Relaxed point defects in AgCaPO4 (Cmcm)

Each is one defect in a periodic cell, named by the atoms that it adds and removes. Nearby atoms may have rearranged, and its site needn't be the most stable one. Unless it was free, the lattice is the bulk crystal's, which may come from another functional.

One interstitial P atom (Ag12Ca12O48P13, charge +3), loosely relaxed in r2SCAN:
85
Lattice="8.4371 -4.5736 0 0 9.1472 6.9919 0 -9.1472 6.9919" pbc="T T T"
P 5.645 -3.375 1.557
O 1.837 0.413 1.628
O 4.366 -4.12 1.975
O 6.919 -4.113 2.017
Ag 2.754 -1.764 1.993
O 5.619 -1.929 2.118
O 0.116 -2.221 2.939
Ca 2.736 -4.651 3.536
Ca 5.603 -0.157 3.554
Ca 0.099 -0.028 3.552
O 0.005 2.238 3.996
O 5.689 -6.867 4.055
O 2.988 -2.422 4.198
O 5.62 1.918 4.371
Ag 0.036 -2.912 5.103
Ag 2.681 -7.481 5.223
Ag 5.573 -2.933 5.186
O 1.621 -0.493 5.208
O 7.181 -0.525 5.186
P 0.014 3.154 5.242
O 4.345 3.936 5.172
O 1.265 4.081 5.222
Ag 0.012 6.248 5.194
P 8.382 -10.575 5.343
O 7.095 -9.706 5.322
P 5.635 -5.999 5.271
O 1.176 -5.044 5.298
O 4.126 -0.495 5.295
Ag 2.825 1.696 5.31
O 4.364 -5.17 5.416
O 6.872 -5.125 5.445
P 2.871 -1.406 5.36
P 5.615 3.055 5.406
O 5.611 -7.202 6.427
O 0.01 2.286 6.487
O 8.402 -11.418 6.628
O 2.787 -2.177 6.669
O 3.069 7.026 6.652
O 5.622 2.423 6.776
Ca 5.41 -10.13 6.871
Ca 2.713 -4.417 6.972
Ca 0.105 0.106 7.022
Ca 5.691 0.098 6.999
Ca 2.918 4.626 6.992
Ca 8.279 4.555 7.003
O 5.691 5.879 7.023
O 8.411 -6.752 7.325
O 5.632 -2.185 7.328
O 2.775 -6.673 7.418
O 0.064 6.87 7.447
O 2.784 2.362 7.539
P 5.603 -7.225 8.007
O 4.391 -8.319 8.342
O 6.799 -8.322 8.363
P 2.843 -7.596 8.604
P 8.344 -7.59 8.569
O 0.925 -4.148 8.648
P 5.605 -3.011 8.597
O 4.319 -3.911 8.668
O 6.882 -3.903 8.706
O 4.097 0.524 8.725
O 1.333 5.083 8.717
P 0.069 5.997 8.7
Ag 8.404 -10.913 8.821
O 1.592 0.488 8.772
O 7.256 0.507 8.764
P 2.84 1.435 8.753
Ag 0.04 2.904 8.807
Ag 5.618 2.851 8.913
Ag 2.88 -1.636 8.955
Ag 5.623 -5.666 9.681
O 8.237 -6.791 9.84
O 5.563 -2.063 9.805
O 2.97 -6.862 9.913
O 2.833 2.288 10.027
Ca 2.689 -4.584 10.458
Ca 0.098 0.028 10.51
Ca 5.659 0.07 10.496
O 8.408 -2.364 11.122
O 2.678 -2.431 11.173
Ag 5.646 -3.136 11.693
O 4.003 -0.457 12.078
O 6.885 -5.213 12.167
P 2.789 -1.4 12.31
O 1.498 -0.541 12.344

O in place of one Ag atom (Ag11Ca12O49P12, charge -1), loosely relaxed in r2SCAN:
84
Lattice="8.4371 -4.5736 0 0 9.1472 6.9919 0 -9.1472 6.9919" pbc="T T T"
Ca 0.035 0.164 0.145
O 4.364 -4.12 1.765
O 6.857 -4.125 1.828
P 5.624 -3.188 1.771
Ag 2.843 -1.709 1.802
O 1.657 0.432 1.831
O 5.568 -2.28 3
O 0 -2.176 3.032
O 2.911 2.283 3.02
Ca 2.883 -4.575 3.501
Ca 5.681 -0.04 3.531
Ca 0.026 0.128 3.527
O 0 2.365 3.918
O 5.607 -6.885 4.031
O 2.806 -2.334 4.05
O 5.659 2.229 4.075
P 8.427 -10.433 4.883
O 7.18 -9.583 5.127
O 1.243 -5.015 5.114
P 0.004 3.162 5.194
Ag 2.924 -7.48 5.291
Ag 8.434 -7.351 5.276
P 5.621 -6.014 5.293
O 4.343 -5.116 5.333
O 6.858 -5.06 5.277
Ag 5.598 -2.897 5.264
P 2.813 -1.453 5.3
O 1.568 -0.507 5.309
O 4.077 -0.536 5.302
O 7.191 -0.48 5.304
Ag 2.827 1.678 5.272
P 5.628 3.141 5.3
O 4.354 4.047 5.273
O 1.257 4.088 5.295
Ag 0.005 6.325 5.276
O 8.431 -11.66 5.878
O 0 2.179 6.384
O 5.677 -6.944 6.505
O 2.802 -2.37 6.525
O 5.601 2.255 6.549
O 2.79 6.831 6.547
Ca 5.628 0.001 7.022
Ca 2.808 4.581 7.02
Ca 5.81 -9.234 7.071
Ca 2.609 -4.677 7.06
Ca 8.407 -4.601 7.058
O 0.053 -6.568 7.301
O 5.602 -11.491 7.491
O 2.914 -6.912 7.519
O 0.009 -2.269 7.53
O 5.639 -2.268 7.529
O 2.76 2.318 7.546
O 8.431 2.393 7.537
Ag 8.411 -1.585 8.402
O 4.322 -4.085 8.732
O 4.035 0.477 8.734
O 4.156 -8.694 8.778
P 2.892 -7.775 8.781
Ag 5.608 -6.294 8.781
O 6.835 -4.102 8.799
P 5.583 -3.173 8.766
P 0.001 -3.115 8.817
Ag 2.773 -1.729 8.786
O 1.532 0.485 8.794
O 7.177 0.575 8.788
P 2.783 1.408 8.778
Ag 5.664 2.871 8.781
O 1.256 5.147 8.784
P 0.001 6.076 8.781
O 7.173 -8.568 8.851
O 1.265 -4.001 8.853
O 5.557 -2.273 10.008
O 0.006 -2.14 10.011
O 2.828 2.279 10.036
Ca 2.771 -4.615 10.509
Ca 5.549 0.012 10.482
Ca 8.416 -4.466 10.579
O 8.411 -2.031 10.566
O 2.806 -2.337 11.064
Ag 5.532 -2.9 12.236
O 6.868 -5.062 12.312
P 2.814 -1.427 12.295
O 1.581 -0.474 12.284
O 4.101 -0.536 12.299

O in place of one Ag atom (Ag11Ca12O49P12, charge -2, atomic moments summing to 0.9 μB), loosely relaxed in r2SCAN:
84
Lattice="8.4371 -4.5736 0 0 9.1472 6.9919 0 -9.1472 6.9919" pbc="T T T"
O 6.613 -4.631 1.636
O 4.377 -4.006 1.74
P 5.875 -3.153 1.712
O 1.683 0.395 1.687
Ag 3.093 -1.738 1.771
O 7.502 -2.845 1.937
O 5.469 -2.204 2.921
O 0.028 -2.186 3.022
O 2.775 2.28 2.98
Ca 2.896 -4.518 3.432
Ca 0 0.112 3.374
Ca 5.724 0.006 3.483
O 5.578 -6.875 3.937
O 2.804 -2.331 4.065
O 0.068 1.93 4.683
O 1.268 -4.972 5.084
Ag 5.602 -2.9 5.079
O 7.208 -9.617 5.209
Ag 2.805 -7.442 5.249
P 5.616 -6.033 5.208
P 0.052 -5.936 5.243
O 6.855 -5.09 5.213
O 7.22 -0.505 5.239
Ag 2.849 1.68 5.209
P 5.633 3.14 5.159
O 4.367 4.054 5.202
O 4.348 -5.124 5.275
Ag 0.028 -2.779 5.307
P 2.826 -1.423 5.286
O 1.586 -0.486 5.283
O 4.1 -0.516 5.27
O 1.285 4.082 5.283
Ag 0.038 6.326 5.329
P 0.035 3.188 5.531
O 5.63 2.162 6.339
O 5.664 -6.988 6.404
O 0.188 -6.727 6.506
O 2.822 -2.314 6.532
O 2.79 6.865 6.452
Ca 8.413 -4.321 6.865
Ca 5.714 -9.261 7.023
Ca 2.728 -4.611 6.972
O 8.424 -1.879 6.971
Ca 5.685 -0.055 7
Ca 2.886 4.645 7.013
Ca 8.397 -13.485 7.066
O 5.67 -11.544 7.349
O 5.599 -2.349 7.375
O 2.911 -6.847 7.495
O 2.831 2.323 7.466
O 0.021 7.035 7.51
O 0.003 -2.099 7.569
Ag 5.647 -6.279 8.601
Ag 5.297 2.824 8.604
O 7.188 -8.57 8.705
P 2.863 -7.756 8.726
O 4.348 -4.083 8.73
O 6.862 -4.086 8.704
O 1.271 -4 8.691
P 5.606 -3.169 8.665
P 0.01 -3.102 8.741
Ag 2.772 -1.699 8.745
O 1.556 0.487 8.679
O 4.075 0.534 8.732
O 7.182 0.637 8.722
P 2.789 1.427 8.709
O 1.269 5.189 8.714
P 0.019 6.126 8.738
O 4.167 -8.617 8.762
Ag 0.024 3.047 9.091
O 5.626 -2.203 9.861
O 0.032 -2.287 10.048
O 2.753 2.32 9.953
Ca 8.426 -4.603 10.443
Ca 2.742 -4.605 10.451
Ca 5.658 0.041 10.483
O 5.637 -6.831 10.865
O 2.851 -2.312 10.971
O 8.419 -2.362 11.061
Ag 5.624 -2.883 12.107
O 6.879 -5.072 12.208
P 2.825 -1.397 12.204
O 1.581 -0.459 12.171
O 4.097 -0.492 12.216

O in place of one Ca atom (Ag12Ca11O49P12, charge -2), loosely relaxed in r2SCAN:
84
Lattice="8.4371 -4.5736 0 0 9.1472 6.9919 0 -9.1472 6.9919" pbc="T T T"
Ag 2.769 -1.625 1.553
O 4.241 -4.008 1.786
P 5.456 -3.016 1.857
O 1.747 0.444 1.912
O 6.721 -3.823 2.012
O 5.308 -2.066 3.049
Ca 8.39 -4.783 3.196
O 0.042 -2.631 3.25
Ca 2.816 -4.606 3.532
Ca 5.646 0.104 3.524
O 5.578 -6.819 3.87
O 2.757 -2.319 3.955
O 8.408 -2.326 4.015
O 7.205 -9.529 5.127
P 5.623 -5.992 5.147
P 5.599 3.144 5.075
O 4.369 -5.071 5.248
O 6.878 -5.07 5.162
O 1.281 -5.039 5.248
Ag 5.668 -2.87 5.163
P 2.766 -1.427 5.186
O 1.51 -0.504 5.183
O 4.019 -0.497 5.23
Ag 2.726 1.681 5.213
P 0.002 3.179 5.226
O 1.247 4.115 5.206
P 8.426 -10.496 5.268
O 7.184 -0.471 5.256
O 4.309 3.997 5.261
Ag 2.567 -7.533 5.391
Ag 0.016 -2.865 5.543
Ag 0.005 6.445 5.453
O 5.727 2.13 6.223
O 2.752 6.738 6.31
O 5.665 -6.933 6.359
O 2.753 -2.326 6.437
O 0.041 2.312 6.492
O 8.309 -11.263 6.558
Ca 8.429 -4.529 6.896
Ca 5.703 -9.142 6.993
Ca 2.827 -4.577 7.001
Ca 5.589 -0.022 6.969
Ca 2.812 4.553 6.967
O 5.618 -2.288 7.424
O 2.784 -6.804 7.537
O 2.905 2.316 7.499
O 5.432 -11.312 7.573
O 8.426 -6.716 7.679
O 0.248 6.812 7.749
O 7.806 3.422 8.082
Ag 5.594 3.01 8.505
Ag 5.681 -6.232 8.554
O 4.217 -8.501 8.719
O 4.403 -4.062 8.734
O 6.916 -4.062 8.678
O 1.299 -4.037 8.739
P 5.657 -3.137 8.703
Ag 2.807 -1.691 8.651
O 7.16 0.424 8.716
O 1.554 0.514 8.669
O 4.07 0.476 8.741
P 2.824 1.415 8.738
O 7.231 -8.659 8.774
P 2.888 -7.693 8.79
Ag 0.019 -6.472 8.756
P 0.029 -3.152 8.846
Ag 8.4 -1.838 8.792
O 1.24 4.839 8.757
P 0.029 5.77 8.941
O 5.721 -2.221 9.917
O 2.859 -6.756 10.002
O 2.791 2.271 9.999
O 0.04 -2.347 10.143
Ca 2.839 -4.548 10.491
Ca 0.022 -0.011 10.531
Ca 5.589 0.028 10.49
O 5.524 -6.799 10.766
O 3.021 -2.317 10.841
O 0.027 2.258 11.068
O 6.792 -5.043 12.008
O 1.706 -0.517 11.986
P 2.911 -1.461 12.105
O 4.187 -0.586 12.264
Ag 5.918 -2.947 12.453

O in place of one Ca atom (Ag12Ca11O49P12, charge -4), loosely relaxed in r2SCAN:
84
Lattice="8.4371 -4.5736 0 0 9.1472 6.9919 0 -9.1472 6.9919" pbc="T T T"
O 5.621 -2.222 0.888
O 8.106 -4.048 1.074
Ag 2.494 -1.576 1.363
O 3.753 -3.63 1.728
P 5.153 -3.061 2.078
O 2.071 0.321 2.44
O 8.402 -6.813 2.602
O 5.967 -4.25 2.566
Ca 8.303 -4.569 3.206
O 5.1 -2.084 3.25
Ca 5.634 0.034 3.47
Ca 2.913 -4.719 3.598
O 5.603 -6.833 3.945
O 8.31 -2.341 3.981
O 2.594 -2.423 4.077
O 7.494 -9.192 4.467
P 5.558 3.144 5.031
P 8.419 -10.227 5.133
Ag 0.075 -2.671 5.122
Ag 2.715 1.654 5.135
O 1.224 4.079 5.072
P 5.658 -6.057 5.233
Ag 5.624 -2.967 5.223
P 8.401 -1.392 5.176
O 3.976 -0.534 5.222
O 7.164 -0.451 5.199
Ag 8.428 1.949 5.24
O 1.392 -5.052 5.303
O 6.925 -5.134 5.26
P 2.743 -1.493 5.259
O 1.492 -0.558 5.328
O 4.284 3.977 5.25
O 4.415 -5.13 5.387
O 5.786 2.2 6.24
O 5.719 -7.001 6.438
O 7.807 -10.447 6.517
O 2.835 -2.383 6.516
O 0.025 2.344 6.458
Ag 0.959 -9.044 6.59
Ca 8.418 -4.523 6.929
Ca 5.586 -0.039 6.885
Ca 5.839 -9.231 6.973
Ca 2.538 4.622 6.987
Ca 2.834 -4.735 7.056
O 0.578 6.046 7.292
O 5.668 -2.331 7.366
O 2.818 2.354 7.352
O 2.527 -6.997 7.616
O 0.032 -2.221 7.566
Ag 6.548 3.391 7.927
O 4.047 0.514 8.542
O 7.096 0.456 8.548
Ag 5.759 -6.226 8.599
Ag 2.823 -1.642 8.599
O 1.54 0.56 8.607
P 2.819 1.471 8.603
O 4.356 -8.379 8.656
Ag 0.13 -6.431 8.658
O 6.961 -4.054 8.705
P 5.697 -3.119 8.684
P 0.049 5.693 8.688
O 1.328 -4.056 8.757
O 4.461 -4.062 8.751
P 0.079 -3.132 8.795
O 7.271 -8.617 8.854
P 2.974 -7.709 8.897
Ag 8.31 -1.853 8.875
O 1.081 4.658 9.191
O 5.795 -2.134 9.822
O 2.845 2.294 9.861
O 3.005 -6.636 9.997
O 0.145 -2.22 10.035
Ca 5.56 0.147 10.318
Ca 2.886 -4.46 10.518
Ca 0.154 0.089 10.51
O 3.2 -2.235 10.703
O 5.502 -6.911 10.807
O 0.039 2.209 11.305
O 6.754 -5.056 11.797
O 1.987 -0.425 11.835
P 3.167 -1.421 11.994
O 4.454 -0.611 12.19
O 2.97 -2.395 13.149
Ag 6.617 -3.384 13.234

O in place of one Ca atom (Ag12Ca11O49P12, charge -1, atomic moments summing to 0.9 μB), loosely relaxed in r2SCAN:
84
Lattice="8.4371 -4.5736 0 0 9.1472 6.9919 0 -9.1472 6.9919" pbc="T T T"
O 5.454 -2.183 0.595
Ag 2.776 -1.617 1.561
O 4.248 -4.046 1.771
P 5.451 -3.046 1.854
O 1.723 0.45 1.899
O 6.714 -3.899 1.993
O 2.867 2.376 3.014
O 5.336 -2.134 3.07
O 0.045 -2.557 3.194
Ca 8.429 -4.72 3.287
Ca 2.819 -4.614 3.536
Ca 5.627 0.055 3.501
O 5.621 -6.753 3.795
O 2.751 -2.312 3.945
O 8.395 -2.315 3.98
O 7.207 -9.505 5.098
P 5.639 -5.978 5.112
P 5.603 3.151 5.13
O 4.378 -5.066 5.229
O 6.893 -5.054 5.168
Ag 5.64 -2.879 5.218
P 2.765 -1.424 5.181
P 8.425 -1.399 5.213
O 1.51 -0.498 5.19
O 4.017 -0.491 5.218
O 7.17 -0.476 5.248
Ag 2.739 1.685 5.231
O 1.234 4.109 5.194
P 8.422 -10.473 5.278
O 1.281 -5.025 5.253
O 4.31 4 5.271
Ag 2.582 -7.524 5.379
Ag 0.014 6.38 5.364
Ag 0.012 -2.856 5.508
O 5.666 -6.949 6.301
O 5.73 2.193 6.347
O 2.745 6.744 6.348
O 2.763 -2.317 6.435
O 0.031 2.293 6.466
O 8.276 -11.206 6.591
Ca 8.428 -4.541 6.927
Ca 5.71 -9.147 6.976
Ca 2.834 -4.573 6.999
Ca 5.562 -0.045 6.961
Ca 2.794 4.547 6.954
O 2.781 -6.801 7.536
O 5.625 -2.292 7.455
O 2.906 2.329 7.512
O 8.424 -6.74 7.654
O 0.201 6.798 7.678
O 7.906 3.434 7.988
Ag 5.772 3.126 8.399
Ag 5.659 -6.263 8.593
O 4.201 -8.518 8.71
O 1.278 -4.068 8.735
O 4.405 -4.078 8.749
O 6.913 -4.081 8.705
P 5.658 -3.15 8.73
Ag 2.792 -1.698 8.673
O 7.143 0.446 8.714
O 1.554 0.526 8.681
O 4.068 0.475 8.732
P 2.829 1.421 8.746
O 1.227 4.855 8.745
Ag 8.416 -11.034 8.762
O 7.211 -8.658 8.773
P 2.878 -7.694 8.784
P 0.021 -3.162 8.829
Ag 8.391 -1.854 8.802
P 0.018 5.766 8.941
O 5.717 -2.228 9.941
O 2.805 2.269 10.013
O 0.041 -2.333 10.112
Ca 2.835 -4.557 10.483
Ca 5.558 0.048 10.496
Ca 0.03 -0.008 10.556
O 5.543 -6.871 10.874
O 2.997 -2.334 10.872
O 0.03 2.253 11.102
O 6.794 -5.042 12.042
O 1.701 -0.516 12.019
P 2.9 -1.465 12.129
O 4.184 -0.599 12.274
Ag 5.899 -2.912 12.403

O in place of one Ca atom (Ag12Ca11O49P12, charge -3, atomic moments summing to 0.9 μB), loosely relaxed in r2SCAN:
84
Lattice="8.4371 -4.5736 0 0 9.1472 6.9919 0 -9.1472 6.9919" pbc="T T T"
O 5.635 -2.212 0.904
O 8.135 -3.824 1.151
Ag 2.502 -1.601 1.372
O 3.777 -3.665 1.715
P 5.193 -3.132 2.052
O 6.024 -4.364 2.41
O 2.052 0.33 2.421
O 8.371 -6.748 2.49
Ca 8.317 -4.568 3.308
O 5.181 -2.248 3.297
Ca 5.613 -0.067 3.414
Ca 2.901 -4.713 3.601
O 8.336 -2.302 3.875
O 5.523 2.13 3.934
O 5.62 -6.903 4.039
O 2.573 -2.398 4.018
O 7.412 -9.227 4.618
Ag 0.087 -2.678 5.011
P 8.395 -1.409 5.124
Ag 2.722 1.649 5.094
P 5.557 3.123 5.084
O 1.227 4.05 5.069
P 8.427 -10.24 5.189
P 2.743 -1.494 5.22
O 3.975 -0.535 5.172
O 7.157 -0.473 5.162
Ag 0.004 6.456 5.179
P 5.66 -6.052 5.275
O 6.925 -5.121 5.25
O 1.377 -5.014 5.318
O 1.487 -0.565 5.316
O 4.265 3.938 5.257
O 4.415 -5.116 5.368
Ag 5.616 -2.957 5.365
O 8.421 -2.315 6.357
O 5.825 2.282 6.356
O 5.716 -6.913 6.541
O 2.862 -2.397 6.464
O 7.875 -10.512 6.597
Ag 0.976 -8.883 6.651
Ca 5.878 -9.183 6.922
Ca 5.575 0.014 6.863
Ca 8.418 -4.581 6.951
Ca 2.534 4.591 6.988
Ca 2.861 -4.726 7.059
O 0.535 5.975 7.246
O 2.783 2.319 7.325
O 0.072 -2.267 7.528
O 5.663 -2.232 7.481
O 2.501 -7.032 7.578
Ag 6.927 3.588 7.713
O 4.029 0.499 8.537
O 4.347 -8.413 8.624
Ag 2.824 -1.654 8.56
O 7.065 0.442 8.577
O 1.523 0.558 8.63
P 2.808 1.463 8.594
Ag 0.186 -6.336 8.668
Ag 5.749 -6.224 8.736
O 6.97 -4.028 8.704
P 0.012 5.687 8.66
O 7.264 -8.615 8.84
O 1.317 -4.086 8.786
O 4.469 -4.054 8.758
P 0.078 -3.138 8.779
P 5.702 -3.1 8.75
Ag 8.35 -1.855 8.792
P 2.981 -7.721 8.868
O 1.039 4.689 9.232
O 2.85 2.314 9.833
O 3.046 -6.619 9.937
O 0.123 -2.202 10.004
O 5.793 -2.2 9.955
Ca 5.529 0.111 10.326
Ca 2.902 -4.441 10.529
Ca 0.139 0.098 10.507
O 3.13 -2.197 10.709
O 0.05 2.21 11.343
O 6.722 -5.039 11.803
O 1.906 -0.443 11.912
P 3.114 -1.417 12.022
O 4.393 -0.596 12.22
Ag 6.402 -3.247 13.063
O 2.949 -2.418 13.161

O in place of one P atom (Ag12Ca12O49P11, charge +1), loosely relaxed in r2SCAN:
84
Lattice="8.4371 -4.5736 0 0 9.1472 6.9919 0 -9.1472 6.9919" pbc="T T T"
Ag 2.783 -1.654 1.203
O 6.864 -4.116 1.63
O 1.528 0.553 1.629
O 4.356 -4.082 1.796
P 5.631 -3.179 1.763
O 5.759 -2.367 3.051
O 0.029 -2.354 3.157
Ca 0.017 0.021 3.367
O 3.062 -1.684 3.476
Ca 2.86 -4.195 3.637
Ca 5.291 -0.162 3.565
O 0.063 2.285 4.03
O 5.648 -6.987 4.072
O 5.338 2.225 4.132
Ag 2.819 -7.406 5.039
P 2.835 -1.357 4.95
Ag 2.808 1.7 5.011
O 1.561 -0.492 5.13
O 7.157 -0.41 5.121
P 5.724 -6.005 5.244
O 1.289 -5.08 5.237
O 4.48 -5.081 5.218
O 6.987 -5.097 5.163
P 8.413 -1.336 5.232
O 7.211 -9.569 5.253
Ag 5.755 -2.898 5.312
O 1.248 4.141 5.259
P 0.01 -5.937 5.397
Ag 0.095 -2.765 5.442
P 5.583 3.103 5.364
O 4.027 -0.513 5.464
Ag 8.371 1.7 5.536
O 4.401 4.106 5.478
O 2.751 -2.692 5.688
O 5.796 -6.828 6.545
O 8.307 -2.132 6.537
O 5.686 2.221 6.607
O 8.397 -11.204 6.765
Ca 8.424 -13.561 6.921
Ca 5.598 -9.127 6.935
Ca 0.139 0.176 6.88
Ca 2.978 -4.596 6.973
Ca 5.665 -0.061 7.032
Ca 2.764 4.379 7.109
O 2.861 -6.896 7.281
O 0.432 -2.064 7.397
O 2.632 1.978 7.355
O 5.472 -2.328 7.54
O 5.535 -11.355 7.567
O 0.095 6.975 7.669
P 2.797 -7.705 8.579
O 4.036 -8.638 8.652
O 7.073 -3.978 8.655
P 2.815 1.246 8.69
Ag 5.564 -6.296 8.791
O 4.61 -4.298 8.83
O 1.812 -4.023 8.775
P 5.722 -3.207 8.762
Ag 1.823 -2.021 8.791
O 1.641 0.169 8.818
O 4.137 0.472 8.771
O 7.241 0.477 8.752
O 1.304 5.065 8.818
Ag 0.364 -5.779 8.902
Ag 5.583 2.862 8.856
P 0.044 5.984 8.853
O 6.619 -8.205 9
Ag 0.119 2.864 8.975
O 7.934 -7.87 9.295
O 2.782 -6.736 9.775
O 2.656 2.281 9.815
O 5.724 -2.356 10.031
O 8.03 -7.028 10.368
Ca 8.359 -4.58 10.495
Ca 5.659 -0.073 10.474
Ca 2.998 -4.546 10.603
O 2.851 -2.169 10.66
O 8.401 -2.459 11.303
P 2.794 -1.457 12.03
O 1.513 -0.589 12.149
O 6.88 -5.182 12.219
O 4.041 -0.548 12.193
Ag 5.646 -2.891 12.327
O 2.787 -2.565 13.095

O in place of one P atom (Ag12Ca12O49P11, charge -1, atomic moments summing to 1.8 μB), loosely relaxed in r2SCAN:
84
Lattice="8.4371 -4.5736 0 0 9.1472 6.9919 0 -9.1472 6.9919" pbc="T T T"
O 4.363 -4.149 1.717
O 6.879 -4.094 1.758
P 5.598 -3.197 1.785
Ag 2.808 -1.739 1.794
O 1.562 0.447 1.751
O 8.433 -6.738 2.935
O 5.517 -2.379 3.07
O 2.877 2.174 3.073
Ca 2.803 -4.594 3.517
Ca 5.602 -0.075 3.501
Ca 0.007 0.079 3.549
O 8.417 -2.22 3.857
O 2.754 -2.362 4.132
O 5.668 -6.952 4.156
Ag 0.009 6.327 4.859
P 0.009 -5.855 5.041
P 8.433 -1.364 5.109
O 7.18 -0.446 5.217
P 5.644 3.132 5.187
O 4.352 4.011 5.191
O 1.251 4.128 5.19
O 7.189 -9.565 5.308
Ag 2.893 -7.463 5.329
Ag 8.433 -7.331 5.253
O 4.354 -5.101 5.294
O 1.264 -4.998 5.331
O 6.855 -5.02 5.282
P 2.784 -1.42 5.342
O 4.07 -0.538 5.286
O 1.571 -0.443 5.288
P 5.637 -5.991 5.351
Ag 5.6 -2.87 5.367
Ag 2.837 1.705 5.357
O 8.431 -11.713 5.9
O 0.013 2.249 6.314
O 5.626 2.23 6.425
O 2.827 6.824 6.444
O 2.77 -2.255 6.63
O 5.647 -6.813 6.65
Ca 5.654 -9.133 6.997
Ca 2.806 -4.57 7.044
Ca 5.619 0.017 7.003
Ca 2.79 4.598 6.955
Ca 0.006 9.026 6.955
Ca 8.427 -4.47 7.062
O 8.432 -6.679 7.327
O 0.007 6.832 7.412
O 5.616 -11.41 7.562
O 2.795 -6.853 7.563
O 5.614 -2.19 7.585
O 2.847 2.399 7.581
Ag 0.016 -6.589 8.28
Ag 8.427 -1.572 8.362
O 4.079 -8.726 8.71
Ag 6.768 -6.513 8.74
O 4.341 -4.057 8.736
Ag 1.678 -1.941 8.72
O 4.095 0.531 8.742
P 0.006 6.041 8.715
O 7.227 -9.24 8.775
P 2.838 -7.784 8.778
O 1.175 -4.642 8.777
O 6.876 -3.984 8.784
P 5.581 -3.136 8.798
O 1.557 0.617 8.789
O 7.176 0.561 8.76
P 2.852 1.454 8.798
Ag 5.621 2.838 8.792
O 1.282 5.144 8.765
O 8.413 -8.619 9.355
O 0.017 -1.605 10.021
O 5.567 -2.297 10.082
O 2.901 2.305 10.076
Ca 2.847 -4.663 10.451
Ca 5.628 -0.041 10.471
Ca 8.426 -4.068 10.648
O 0.024 2.844 10.58
O 5.718 -6.888 10.915
O 2.726 -2.322 10.937
O 6.845 -5.03 12.247
P 2.804 -1.433 12.186
O 1.599 -0.451 12.246
O 4.096 -0.549 12.188
Ag 5.545 -2.892 12.317

O in place of one P atom (Ag12Ca12O49P11, charge -3), loosely relaxed in r2SCAN:
84
Lattice="8.4371 -4.5736 0 0 9.1472 6.9919 0 -9.1472 6.9919" pbc="T T T"
O 4.325 -4.122 1.738
Ag 2.57 -1.762 1.712
O 6.84 -4.217 1.79
P 5.624 -3.251 1.791
O 1.337 0.519 1.768
O 2.878 2.126 2.993
O 5.609 -2.428 3.072
O 0.02 -2.339 3.112
Ca 8.401 -4.616 3.541
Ca 2.795 -4.503 3.534
Ca 5.356 -0.167 3.465
O 8.432 -2.327 3.885
O 2.889 -2.2 3.906
O 5.728 -6.96 3.994
O 5.575 2.08 4.231
P 0.008 -5.942 5.008
O 4.436 -5.106 5.126
P 8.434 -1.457 5.11
Ag 2.867 -7.51 5.216
P 5.668 -6.056 5.221
P 2.802 -1.471 5.247
O 7.198 -0.492 5.184
O 1.28 3.986 5.239
O 7.187 -9.639 5.309
O 1.293 -5.128 5.284
O 6.916 -5.134 5.321
O 1.556 -0.543 5.283
Ag 2.786 1.647 5.276
Ag 5.635 -2.916 5.365
O 4.04 -0.527 5.403
P 5.659 3.079 5.378
O 4.396 3.994 5.391
O 8.41 -11.821 5.801
Ag 8.273 -7.758 6.051
O 2.83 -2.527 6.334
O 8.345 -2.389 6.332
O 5.556 -6.955 6.443
O 2.924 6.846 6.541
O 5.734 2.28 6.674
Ca 5.432 -9.266 7.018
Ca 2.995 -4.749 7.02
Ca 5.664 0.017 6.993
Ca 8.371 4.52 7.01
Ca 2.77 4.597 6.993
Ca 0.042 0.078 7.085
O 5.697 -11.513 7.54
O 2.75 -7.009 7.452
O 2.87 2.337 7.519
O 5.543 -2.219 7.597
O 0.64 -1.963 7.583
O 0.069 6.9 7.581
Ag 0.091 3.009 8.321
O 8.044 -6.255 8.622
Ag 8.389 -9.101 8.72
O 3.795 -8.924 8.675
P 2.676 -7.855 8.721
O 4.681 -4.318 8.742
O 7.184 0.517 8.746
O 6.443 -8.653 8.774
O 1.926 -4.366 8.76
O 7.097 -3.764 8.829
P 5.695 -3.154 8.811
Ag 2.622 -1.984 8.811
O 4.089 0.478 8.75
O 1.58 0.628 8.823
P 2.874 1.446 8.776
Ag 5.592 2.846 8.846
O 1.262 5.056 8.784
P 0.009 6.011 8.811
Ag 5.644 -6.471 8.854
O 0.284 -1.61 9.881
O 2.947 2.361 10.014
O 5.473 -2.322 10.082
Ca 2.984 -4.758 10.497
O 8.397 -1.762 10.534
Ca 5.678 -0.059 10.468
Ca 0.06 0.461 10.678
O 2.739 -2.504 11.103
Ag 8.227 -7.77 11.243
O 4.033 -0.559 12.097
O 6.879 -5.127 12.221
P 2.787 -1.497 12.236
Ag 5.581 -2.938 12.304
O 1.547 -0.573 12.277
